Relaxed structures from a DFT study of these cases:
- HfCl4 adsorbed on a full inhibitor layer of pentanenitrile (bound by BuCN → C5H8N* + ½ H2; 2.5 per nm²) on bare Ru(0001)
- HfCl4 adsorbed on a full inhibitor layer of pentanenitrile (bound by BuCN → C5H8N* + ½ H2; 2.5 per nm²), less one molecule per cell, on bare Ru(0001)
- the reaction HfCl4 → HfCl3* + Cl* at a full inhibitor layer of pentanenitrile (bound by BuCN → C5H8N* + ½ H2; 2.5 per nm²), less one molecule per cell, on bare Ru(0001)

They can include metastable forms and reference structures, such as a clean host or a free molecule. Learned potentials proposed many of the starting structures, and made any amorphous part.

A slab (C20Cl4H32HfN4Ru100), relaxed in r2SCAN+rVV10 with the first 50 atoms held:
161
Lattice="13.485 0 0 -6.7425 11.6784 0 0 0 27.5" pbc="T T F"
Ru 0 1.557 6
Ru 2.697 1.557 6
Ru 5.394 1.557 6
Ru 8.091 1.557 6
Ru 10.788 1.557 6
Ru -1.349 3.893 6
Ru 1.348 3.893 6
Ru 4.045 3.893 6
Ru 6.742 3.893 6
Ru 9.439 3.893 6
Ru -2.697 6.229 6
Ru 0 6.229 6
Ru 2.697 6.229 6
Ru 5.394 6.229 6
Ru 8.091 6.229 6
Ru -4.046 8.564 6
Ru -1.349 8.564 6
Ru 1.348 8.564 6
Ru 4.045 8.564 6
Ru 6.742 8.564 6
Ru -5.394 10.9 6
Ru -2.697 10.9 6
Ru 0 10.9 6
Ru 2.697 10.9 6
Ru 5.394 10.9 6
Ru 1.348 0.779 8.126
Ru 4.045 0.779 8.126
Ru 6.742 0.779 8.126
Ru 9.439 0.779 8.126
Ru 12.136 0.779 8.126
Ru 0 3.114 8.126
Ru 2.697 3.114 8.126
Ru 5.394 3.114 8.126
Ru 8.091 3.114 8.126
Ru 10.788 3.114 8.126
Ru -1.349 5.45 8.126
Ru 1.348 5.45 8.126
Ru 4.045 5.45 8.126
Ru 6.742 5.45 8.126
Ru 9.439 5.45 8.126
Ru -2.697 7.786 8.126
Ru 0 7.786 8.126
Ru 2.697 7.786 8.126
Ru 5.394 7.786 8.126
Ru 8.091 7.786 8.126
Ru -4.046 10.121 8.126
Ru -1.349 10.121 8.126
Ru 1.348 10.121 8.126
Ru 4.045 10.121 8.126
Ru 6.742 10.121 8.126
Ru 10.795 1.547 10.243
Ru 5.369 1.567 10.238
Ru 8.084 1.559 10.208
Ru 1.361 3.894 10.24
Ru -2.689 6.228 10.245
Ru -0.03 6.247 10.243
Ru 2.717 6.246 10.217
Ru 5.412 6.207 10.236
Ru 8.085 6.217 10.239
Ru -1.338 8.568 10.215
Ru 1.344 8.562 10.214
Ru 4.049 8.565 10.24
Ru 6.761 8.573 10.241
Ru -0.018 10.893 10.245
Ru 0.002 1.558 10.252
Ru 2.68 1.581 10.276
Ru -1.331 3.919 10.273
Ru 4.031 3.899 10.254
Ru 6.761 3.901 10.252
Ru 9.436 3.876 10.252
Ru -4.023 8.574 10.265
Ru -5.394 10.894 10.259
Ru -2.688 10.896 10.259
Ru 2.701 10.89 10.276
Ru 5.411 10.885 10.254
Ru 6.672 0.747 12.291
Ru 9.518 0.698 12.34
Ru 1.322 0.775 12.302
Ru 4.039 0.795 12.296
Ru 12.108 0.753 12.265
Ru 8.089 3.092 12.323
Ru 10.793 3.055 12.298
Ru 0.007 3.162 12.335
Ru 5.385 3.169 12.281
Ru 9.487 5.401 12.322
Ru 1.335 5.504 12.273
Ru 4.056 5.483 12.316
Ru 0.037 7.817 12.288
Ru 5.442 7.787 12.309
Ru 8.076 7.795 12.283
Ru -4.025 10.111 12.299
Ru 4.069 10.109 12.334
Ru 1.323 10.15 12.333
Ru 2.724 3.089 12.388
Ru 6.812 5.418 12.356
Ru -2.735 7.788 12.358
Ru 2.654 7.834 12.402
Ru -1.365 10.091 12.402
Ru 6.733 10.131 12.382
Ru -1.348 5.431 12.555
N 8.077 1.403 13.617
N 4.005 7.013 13.762
C 7.991 0.091 13.892
C -3.521 6.753 13.943
C 4.203 8.311 13.926
N -0.275 4.383 14.125
C 0.957 4.857 14.092
N -2.811 5.631 14.11
H 1.39 0.244 14.382
H 3.55 0.694 14.38
H 5.612 3.58 14.415
C 2.778 2.745 14.529
C 6.828 5.416 14.518
H 8.162 7.856 14.459
C 6.541 10.412 14.538
C -1.302 10.365 14.563
H -1.397 11.452 14.629
H -0.251 0.915 14.729
H 1.744 2.45 14.742
Cl 10.738 2.524 14.687
H 6.007 6.121 14.687
H 4.462 11.032 14.704
H 3.89 4.585 14.835
H 0.511 9.139 14.811
H -3.449 9.99 14.785
C 0.422 0.069 14.91
C 8.834 7.081 14.902
H 7.166 9.604 14.938
C 3.679 1.619 14.99
H 4.737 1.879 14.997
H 7.256 3.351 15.045
C 6.414 4.045 15.028
C 5.157 10.324 15.19
C 3.047 4.047 15.269
C 1.829 4.971 15.305
C 8.032 5.854 15.339
H -2.401 8.663 15.309
C 4.513 8.945 15.256
C -2.49 9.747 15.275
C 0.026 10.021 15.253
C 0.999 11.207 15.265
H 8.721 5.014 15.409
H 2.158 6.013 15.363
H 1.96 10.909 15.699
Hf -1.73 4.585 15.785
H -4.221 7.589 15.775
H 5.172 8.248 15.79
H 3.58 8.996 15.831
H 7.342 0.335 15.891
H 0.697 0.135 15.974
H 3.418 1.281 16.005
H 5.99 4.093 16.042
H 1.237 4.752 16.19
H 5.241 10.69 16.224
H 3.33 3.826 16.31
Cl -0.804 6.703 16.344
H -0.173 9.745 16.297
H -2.558 10.111 16.312
H 7.69 6.02 16.37
Cl -0.36 3.035 17.031
Cl 10.116 4.565 17.515

A slab (C20Cl4H32HfN4Ru100), relaxed in r2SCAN+rVV10 with the first 50 atoms held:
161
Lattice="13.485 0 0 -6.7425 11.6784 0 0 0 27.5" pbc="T T F"
Ru 0 1.557 6
Ru 2.697 1.557 6
Ru 5.394 1.557 6
Ru 8.091 1.557 6
Ru 10.788 1.557 6
Ru -1.349 3.893 6
Ru 1.348 3.893 6
Ru 4.045 3.893 6
Ru 6.742 3.893 6
Ru 9.439 3.893 6
Ru -2.697 6.229 6
Ru 0 6.229 6
Ru 2.697 6.229 6
Ru 5.394 6.229 6
Ru 8.091 6.229 6
Ru -4.046 8.564 6
Ru -1.349 8.564 6
Ru 1.348 8.564 6
Ru 4.045 8.564 6
Ru 6.742 8.564 6
Ru -5.394 10.9 6
Ru -2.697 10.9 6
Ru 0 10.9 6
Ru 2.697 10.9 6
Ru 5.394 10.9 6
Ru 1.348 0.779 8.126
Ru 4.045 0.779 8.126
Ru 6.742 0.779 8.126
Ru 9.439 0.779 8.126
Ru 12.136 0.779 8.126
Ru 0 3.114 8.126
Ru 2.697 3.114 8.126
Ru 5.394 3.114 8.126
Ru 8.091 3.114 8.126
Ru 10.788 3.114 8.126
Ru -1.349 5.45 8.126
Ru 1.348 5.45 8.126
Ru 4.045 5.45 8.126
Ru 6.742 5.45 8.126
Ru 9.439 5.45 8.126
Ru -2.697 7.786 8.126
Ru 0 7.786 8.126
Ru 2.697 7.786 8.126
Ru 5.394 7.786 8.126
Ru 8.091 7.786 8.126
Ru -4.046 10.121 8.126
Ru -1.349 10.121 8.126
Ru 1.348 10.121 8.126
Ru 4.045 10.121 8.126
Ru 6.742 10.121 8.126
Ru 0.011 1.55 10.246
Ru 10.797 1.547 10.221
Ru 5.374 1.563 10.239
Ru 8.084 1.56 10.215
Ru 1.366 3.902 10.242
Ru 4.034 3.889 10.24
Ru 6.756 3.904 10.249
Ru 9.429 3.883 10.246
Ru -2.691 6.23 10.243
Ru -0.028 6.244 10.249
Ru 2.716 6.238 10.211
Ru 5.408 6.203 10.239
Ru 8.077 6.218 10.242
Ru -1.339 8.57 10.215
Ru 1.344 8.562 10.226
Ru 4.047 8.568 10.249
Ru -0.023 10.896 10.247
Ru 2.684 1.58 10.269
Ru -1.337 3.923 10.256
Ru -4.023 8.577 10.266
Ru 6.754 8.575 10.257
Ru -5.396 10.897 10.255
Ru -2.69 10.894 10.258
Ru 2.7 10.892 10.272
Ru 5.413 10.882 10.255
Ru 9.484 0.715 12.333
Ru 1.325 0.777 12.29
Ru 4.036 0.791 12.299
Ru 6.681 0.755 12.301
Ru 12.115 0.782 12.274
Ru 8.084 3.115 12.332
Ru 10.788 3.054 12.27
Ru 0.014 3.158 12.301
Ru 5.379 3.165 12.28
Ru 4.047 5.445 12.314
Ru 9.471 5.396 12.319
Ru 1.322 5.504 12.297
Ru 0.024 7.808 12.287
Ru 5.408 7.788 12.315
Ru 8.087 7.797 12.291
Ru -4.033 10.118 12.297
Ru 1.322 10.135 12.32
Ru 4.06 10.117 12.32
Ru 2.72 3.076 12.389
Ru 6.816 5.424 12.371
Ru -2.718 7.782 12.361
Ru 2.669 7.829 12.393
Ru -1.354 10.086 12.413
Ru 6.731 10.116 12.392
Ru -1.366 5.416 12.57
N 8.064 1.49 13.634
N 3.989 6.876 13.768
C 8.022 0.186 13.91
C -3.509 6.744 13.933
C 4.129 8.163 13.961
N -0.325 4.309 14.104
C 0.895 4.824 14.095
N -2.866 5.579 14.11
H 3.575 0.643 14.314
Cl 11.248 1.849 14.375
H 8.233 7.967 14.356
C 2.702 2.661 14.519
H 5.634 3.684 14.502
C 6.849 5.508 14.545
H 4.357 10.852 14.49
H 6 6.192 14.648
C 6.461 10.178 14.569
C -1.188 10.309 14.586
H 1.68 2.305 14.704
H 0.708 9.192 14.726
H -1.345 11.388 14.681
H 0.212 0.617 14.826
C 3.66 1.568 14.944
C 8.861 7.182 14.856
H 6.893 9.229 14.903
H -3.287 9.813 14.899
H -5.131 11.203 14.865
H 4.703 1.887 14.962
H 3.817 4.447 15.001
H 7.282 3.455 15.12
C 6.442 4.151 15.098
C 5.024 10.215 15.109
C -6.183 11.308 15.149
C 0.179 10.021 15.225
C 2.921 3.927 15.339
C 1.743 4.916 15.327
H -2.155 8.522 15.32
C 4.361 8.855 15.269
C -2.3 9.603 15.333
C 1.078 11.262 15.269
H 2.133 5.936 15.374
C 7.993 6.056 15.399
Hf -1.881 4.246 15.607
H 8.655 5.237 15.675
H -4.174 7.749 15.681
H 2.059 11.019 15.693
H 3.394 8.958 15.774
H 7.374 0.349 15.915
H 3.417 1.177 15.945
H 4.98 8.194 15.89
H 6.041 4.231 16.12
H 5.019 10.718 16.086
H 1.111 4.746 16.198
H -6.224 11.323 16.249
H 7.554 6.399 16.347
H 0.027 9.681 16.259
H 3.102 3.644 16.387
H -2.327 9.922 16.386
Cl 9.668 3.341 16.701
Cl -1.406 6.245 16.759
Cl -0.425 2.919 17.015

A slab (C20Cl4H32HfN4Ru100), relaxed in r2SCAN+rVV10 with the first 50 atoms held:
161
Lattice="13.485 0 0 -6.7425 11.6784 0 0 0 27.5" pbc="T T F"
Ru 0 1.557 6
Ru 2.697 1.557 6
Ru 5.394 1.557 6
Ru 8.091 1.557 6
Ru 10.788 1.557 6
Ru -1.349 3.893 6
Ru 1.348 3.893 6
Ru 4.045 3.893 6
Ru 6.742 3.893 6
Ru 9.439 3.893 6
Ru -2.697 6.229 6
Ru 0 6.229 6
Ru 2.697 6.229 6
Ru 5.394 6.229 6
Ru 8.091 6.229 6
Ru -4.046 8.564 6
Ru -1.349 8.564 6
Ru 1.348 8.564 6
Ru 4.045 8.564 6
Ru 6.742 8.564 6
Ru -5.394 10.9 6
Ru -2.697 10.9 6
Ru 0 10.9 6
Ru 2.697 10.9 6
Ru 5.394 10.9 6
Ru 1.348 0.779 8.126
Ru 4.045 0.779 8.126
Ru 6.742 0.779 8.126
Ru 9.439 0.779 8.126
Ru 12.136 0.779 8.126
Ru 0 3.114 8.126
Ru 2.697 3.114 8.126
Ru 5.394 3.114 8.126
Ru 8.091 3.114 8.126
Ru 10.788 3.114 8.126
Ru -1.349 5.45 8.126
Ru 1.348 5.45 8.126
Ru 4.045 5.45 8.126
Ru 6.742 5.45 8.126
Ru 9.439 5.45 8.126
Ru -2.697 7.786 8.126
Ru 0 7.786 8.126
Ru 2.697 7.786 8.126
Ru 5.394 7.786 8.126
Ru 8.091 7.786 8.126
Ru -4.046 10.121 8.126
Ru -1.349 10.121 8.126
Ru 1.348 10.121 8.126
Ru 4.045 10.121 8.126
Ru 6.742 10.121 8.126
Ru 10.806 1.542 10.236
Ru -0.001 1.554 10.225
Ru 5.374 1.559 10.237
Ru 8.092 1.554 10.213
Ru 1.374 3.892 10.236
Ru 4.036 3.905 10.235
Ru 9.437 3.867 10.217
Ru -2.696 6.229 10.214
Ru 8.076 6.219 10.249
Ru 4.042 8.566 10.238
Ru 6.736 8.57 10.237
Ru 2.692 10.908 10.241
Ru 5.409 10.908 10.212
Ru 2.695 1.583 10.256
Ru -1.351 3.923 10.263
Ru 6.753 3.905 10.252
Ru -0.005 6.22 10.259
Ru 2.706 6.241 10.256
Ru 5.402 6.223 10.267
Ru -4.044 8.567 10.261
Ru -1.321 8.571 10.288
Ru 1.353 8.563 10.259
Ru -5.403 10.898 10.256
Ru -2.686 10.893 10.265
Ru -0.021 10.905 10.262
Ru 1.351 0.819 12.291
Ru 4.076 0.768 12.29
Ru 6.7 0.753 12.32
Ru 12.116 0.787 12.281
Ru -0.045 3.144 12.281
Ru 5.384 3.127 12.289
Ru 8.115 3.119 12.316
Ru 10.817 3.063 12.27
Ru 1.383 5.438 12.335
Ru 4.007 5.444 12.316
Ru 9.389 5.374 12.278
Ru 0.057 7.777 12.338
Ru 5.414 7.776 12.294
Ru -2.706 7.894 12.345
Ru -4.044 10.125 12.306
Ru 1.341 10.146 12.313
Ru 4.091 10.111 12.314
Ru 6.794 10.097 12.338
Ru 9.542 0.726 12.381
Ru 2.679 3.034 12.38
Ru 6.765 5.377 12.388
Ru 8.131 7.729 12.351
Ru 2.741 7.845 12.381
Ru -1.316 10.069 12.45
Ru -1.4 5.411 12.47
N 8.162 1.558 13.632
N -2.938 6.372 13.619
N 0.091 5.989 13.828
C 7.968 0.272 13.922
C 0.054 4.665 13.9
C 9.303 6.813 13.895
H 1.362 1.29 14.163
C 4.077 9.482 14.209
C 2.096 2.174 14.306
H 5.371 3.366 14.299
H 3.92 0.879 14.407
N 3.395 8.374 14.377
H -4.254 9.799 14.369
H 12.57 0.165 14.518
C 6.816 5.055 14.541
C 7.021 9.996 14.472
Cl 3.601 5.37 14.732
H 6.733 8.965 14.724
H 0.968 9.33 14.698
C -1.118 9.961 14.652
H 6.129 5.871 14.792
H -0.717 2.943 14.858
H -1.642 10.889 14.914
C 3.319 1.591 15.013
H 6.938 2.947 15.041
C 6.194 3.738 14.966
H -2.837 8.649 15.015
C -5.065 10.244 14.994
C 0.041 3.709 15.068
H 8.836 4.498 15.133
C 6 10.926 15.12
H -4.858 11.304 15.088
H -1.273 7.855 15.181
C 0.296 10.03 15.228
H 3.987 2.391 15.324
C 8.704 6.648 15.265
C -1.811 8.793 15.341
C 0.944 11.4 15.277
C 1.373 3.026 15.375
C 8.08 5.256 15.373
H 7.932 7.4 15.445
C 4.689 10.214 15.379
H 2.078 3.78 15.722
H 3.933 10.923 15.733
H 7.031 0.432 15.799
H 3.048 1.026 15.916
H 5.678 3.834 15.931
H 1.874 11.347 15.853
H -0.293 4.254 15.957
H 9.488 6.773 16.018
H -4.897 9.785 15.979
H 6.376 11.294 16.087
H 1.184 2.373 16.24
Hf 3.155 7.379 16.214
H 4.861 9.519 16.209
H 0.264 9.65 16.256
H 7.807 5.102 16.428
H -1.834 8.968 16.426
Cl 1.22 6.232 16.918
Cl 5.196 6.909 17.285
Cl 2.597 9.206 17.625

A slab (C20H32N4Ru100), relaxed in r2SCAN+rVV10 with the first 50 atoms held:
156
Lattice="13.485 0 0 -6.7425 11.6784 0 0 0 25" pbc="T T F"
Ru 0 1.557 6
Ru 2.697 1.557 6
Ru 5.394 1.557 6
Ru 8.091 1.557 6
Ru 10.788 1.557 6
Ru -1.349 3.893 6
Ru 1.348 3.893 6
Ru 4.045 3.893 6
Ru 6.742 3.893 6
Ru 9.439 3.893 6
Ru -2.697 6.229 6
Ru 0 6.229 6
Ru 2.697 6.229 6
Ru 5.394 6.229 6
Ru 8.091 6.229 6
Ru -4.046 8.564 6
Ru -1.349 8.564 6
Ru 1.348 8.564 6
Ru 4.045 8.564 6
Ru 6.742 8.564 6
Ru -5.394 10.9 6
Ru -2.697 10.9 6
Ru 0 10.9 6
Ru 2.697 10.9 6
Ru 5.394 10.9 6
Ru 1.348 0.779 8.126
Ru 4.045 0.779 8.126
Ru 6.742 0.779 8.126
Ru 9.439 0.779 8.126
Ru 12.136 0.779 8.126
Ru 0 3.114 8.126
Ru 2.697 3.114 8.126
Ru 5.394 3.114 8.126
Ru 8.091 3.114 8.126
Ru 10.788 3.114 8.126
Ru -1.349 5.45 8.126
Ru 1.348 5.45 8.126
Ru 4.045 5.45 8.126
Ru 6.742 5.45 8.126
Ru 9.439 5.45 8.126
Ru -2.697 7.786 8.126
Ru 0 7.786 8.126
Ru 2.697 7.786 8.126
Ru 5.394 7.786 8.126
Ru 8.091 7.786 8.126
Ru -4.046 10.121 8.126
Ru -1.349 10.121 8.126
Ru 1.348 10.121 8.126
Ru 4.045 10.121 8.126
Ru 6.742 10.121 8.126
Ru -0.004 1.557 10.238
Ru 5.379 1.562 10.242
Ru 8.087 1.558 10.214
Ru 10.797 1.552 10.231
Ru 1.372 3.894 10.232
Ru 4.043 3.891 10.221
Ru 9.431 3.87 10.227
Ru -2.696 6.227 10.22
Ru -0.011 6.238 10.234
Ru 2.717 6.222 10.214
Ru 5.406 6.209 10.237
Ru 8.078 6.226 10.25
Ru 1.339 8.567 10.248
Ru 4.05 8.569 10.24
Ru 6.75 8.579 10.233
Ru 5.409 10.898 10.243
Ru 2.69 1.582 10.257
Ru -1.341 3.924 10.276
Ru 6.755 3.898 10.256
Ru -4.048 8.575 10.268
Ru -1.326 8.571 10.279
Ru -5.403 10.903 10.262
Ru -2.689 10.895 10.257
Ru -0.016 10.906 10.254
Ru 2.703 10.903 10.277
Ru 1.333 0.806 12.289
Ru 4.049 0.771 12.292
Ru 6.703 0.762 12.327
Ru 12.11 0.798 12.279
Ru 5.363 3.143 12.288
Ru 8.109 3.126 12.34
Ru 10.829 3.066 12.281
Ru -0.031 3.153 12.309
Ru 1.374 5.427 12.309
Ru 4.001 5.439 12.314
Ru 9.384 5.385 12.294
Ru 0.06 7.793 12.345
Ru 5.415 7.786 12.314
Ru -4.05 10.127 12.299
Ru 1.337 10.139 12.321
Ru 4.082 10.131 12.313
Ru 9.526 0.73 12.376
Ru 2.696 3.066 12.364
Ru 6.766 5.387 12.386
Ru 2.737 7.841 12.362
Ru 8.129 7.757 12.37
Ru -2.712 7.909 12.351
Ru -1.326 10.087 12.436
Ru 6.742 10.104 12.401
Ru -1.4 5.405 12.482
N -2.944 6.399 13.641
N 8.133 1.553 13.661
N 0.074 6.158 13.737
N 4.004 6.86 13.791
C 8.011 0.249 13.921
C 0.188 4.839 13.936
C 9.297 6.837 13.911
C 4.116 8.148 13.974
H 1.331 1.783 14.33
H 5.017 3.834 14.334
H 3.602 0.684 14.379
C 2.246 2.429 14.386
C 6.686 5.245 14.558
C 6.552 9.922 14.579
C -1.133 10.141 14.634
H 4.574 10.888 14.594
H 0.879 9.26 14.684
H 6.075 6.129 14.781
H 6.826 8.875 14.756
H -1.473 11.165 14.83
H -4.914 10.689 14.92
C 3.334 1.562 15.011
H 6.541 3.111 14.955
C 5.914 4.006 14.976
H -3.1 9.253 15
H 8.655 4.524 15.128
H 0.54 0.177 15.238
H 4.248 2.114 15.223
C 0.458 4.143 15.243
H 2.602 4.397 15.235
H -1.749 8.142 15.234
C 0.281 10.016 15.222
C 5.146 10.129 15.162
C 1.882 3.578 15.344
C 8.705 6.676 15.286
C 4.32 8.853 15.281
C -5.93 10.798 15.313
C 1.055 11.33 15.277
H -0.263 3.328 15.366
C 7.965 5.338 15.385
C -2.069 9.181 15.357
H 8.009 7.492 15.499
H 3.333 9.074 15.705
H 2.034 11.178 15.749
H 7.254 0.383 15.888
H 2.99 1.102 15.95
H 5.492 4.095 15.99
H 9.512 6.721 16.023
H 4.816 8.148 15.959
H 0.289 4.859 16.055
H 5.233 10.556 16.173
H 0.204 9.634 16.25
H 1.991 3.204 16.374
H 7.698 5.191 16.444
H -2.077 9.398 16.436
H -5.902 10.546 16.385

A slab (C20H32N4Ru100), relaxed in r2SCAN+rVV10 with the first 50 atoms held:
156
Lattice="13.485 0 0 -6.7425 11.6784 0 0 0 25" pbc="T T F"
Ru 0 1.557 6
Ru 2.697 1.557 6
Ru 5.394 1.557 6
Ru 8.091 1.557 6
Ru 10.788 1.557 6
Ru -1.349 3.893 6
Ru 1.348 3.893 6
Ru 4.045 3.893 6
Ru 6.742 3.893 6
Ru 9.439 3.893 6
Ru -2.697 6.229 6
Ru 0 6.229 6
Ru 2.697 6.229 6
Ru 5.394 6.229 6
Ru 8.091 6.229 6
Ru -4.046 8.564 6
Ru -1.349 8.564 6
Ru 1.348 8.564 6
Ru 4.045 8.564 6
Ru 6.742 8.564 6
Ru -5.394 10.9 6
Ru -2.697 10.9 6
Ru 0 10.9 6
Ru 2.697 10.9 6
Ru 5.394 10.9 6
Ru 1.348 0.779 8.126
Ru 4.045 0.779 8.126
Ru 6.742 0.779 8.126
Ru 9.439 0.779 8.126
Ru 12.136 0.779 8.126
Ru 0 3.114 8.126
Ru 2.697 3.114 8.126
Ru 5.394 3.114 8.126
Ru 8.091 3.114 8.126
Ru 10.788 3.114 8.126
Ru -1.349 5.45 8.126
Ru 1.348 5.45 8.126
Ru 4.045 5.45 8.126
Ru 6.742 5.45 8.126
Ru 9.439 5.45 8.126
Ru -2.697 7.786 8.126
Ru 0 7.786 8.126
Ru 2.697 7.786 8.126
Ru 5.394 7.786 8.126
Ru 8.091 7.786 8.126
Ru -4.046 10.121 8.126
Ru -1.349 10.121 8.126
Ru 1.348 10.121 8.126
Ru 4.045 10.121 8.126
Ru 6.742 10.121 8.126
Ru 0.007 1.531 10.217
Ru 5.376 1.569 10.239
Ru 8.092 1.561 10.21
Ru -1.353 3.911 10.22
Ru 1.374 3.899 10.247
Ru 4.036 3.892 10.231
Ru -2.695 6.233 10.232
Ru 2.691 6.229 10.235
Ru 5.399 6.212 10.238
Ru 8.081 6.228 10.248
Ru -1.335 8.572 10.242
Ru 1.346 8.568 10.219
Ru 4.046 8.56 10.239
Ru 6.745 8.573 10.227
Ru 5.404 10.885 10.247
Ru 2.691 1.578 10.257
Ru 10.795 1.564 10.253
Ru 6.763 3.9 10.26
Ru 9.442 3.863 10.263
Ru -0.002 6.222 10.288
Ru -4.044 8.578 10.259
Ru -5.399 10.891 10.255
Ru -2.686 10.902 10.256
Ru -0.015 10.904 10.253
Ru 2.703 10.899 10.277
Ru 12.119 0.747 12.271
Ru 1.334 0.794 12.274
Ru 4.049 0.783 12.291
Ru 6.69 0.77 12.311
Ru 0.04 3.085 12.271
Ru 8.125 3.111 12.348
Ru 10.844 3.112 12.344
Ru 5.37 3.156 12.289
Ru 9.358 5.404 12.309
Ru 4.001 5.45 12.313
Ru 0.093 7.829 12.29
Ru 5.434 7.779 12.316
Ru -2.698 7.903 12.341
Ru -4.052 10.133 12.298
Ru 4.065 10.117 12.32
Ru 1.343 10.185 12.341
Ru 9.553 0.744 12.361
Ru 2.713 3.07 12.379
Ru 1.268 5.44 12.381
Ru 6.765 5.396 12.384
Ru -1.352 5.569 12.438
Ru 2.656 7.816 12.413
Ru 8.127 7.775 12.364
Ru -1.355 10.108 12.422
Ru 6.729 10.119 12.406
N 8.137 1.455 13.651
N -1.195 3.949 13.681
N -2.958 6.416 13.663
N 3.986 6.876 13.766
C 7.981 0.14 13.899
C 0.042 4.414 13.941
C 9.291 6.886 13.91
C 4.14 8.169 13.945
H 5.06 3.83 14.32
H 3.534 0.778 14.531
H 1.448 2.082 14.486
C 2.399 2.638 14.487
C 6.69 5.279 14.556
C 6.473 10.191 14.59
C -1.291 10.296 14.608
H 4.406 10.903 14.631
H -1.506 11.361 14.75
H 6.057 6.147 14.773
H 0.592 9.185 14.802
H -5.237 11.446 14.79
H -0.034 0.637 14.945
H 6.974 9.265 14.898
H -3.377 9.682 14.892
H 6.596 3.143 14.96
C 5.948 4.023 14.969
H 2.757 4.749 14.97
C 3.419 1.708 15.123
H 8.669 4.603 15.149
H 4.408 2.143 15.245
C 5.055 10.19 15.175
C -6.259 11.375 15.173
C 2.137 3.912 15.306
C 0.66 4.325 15.313
C 8.671 6.758 15.276
H -2.192 8.426 15.253
C 4.367 8.837 15.266
C -2.379 9.501 15.314
C 0.071 10.037 15.266
C 0.986 11.263 15.273
C 7.961 5.406 15.389
H 7.949 7.562 15.444
H 1.951 11.017 15.732
H 0.546 5.294 15.81
H 3.395 8.94 15.763
H 7.276 0.381 15.878
H 0.074 3.594 15.883
H 4.969 8.152 15.877
H 5.507 4.104 15.976
H 9.456 6.842 16.034
H 3.081 1.367 16.115
H 5.102 10.594 16.198
H -0.09 9.748 16.316
H -6.193 11.308 16.271
H 2.422 3.725 16.353
H 7.689 5.266 16.448
H -2.424 9.771 16.381
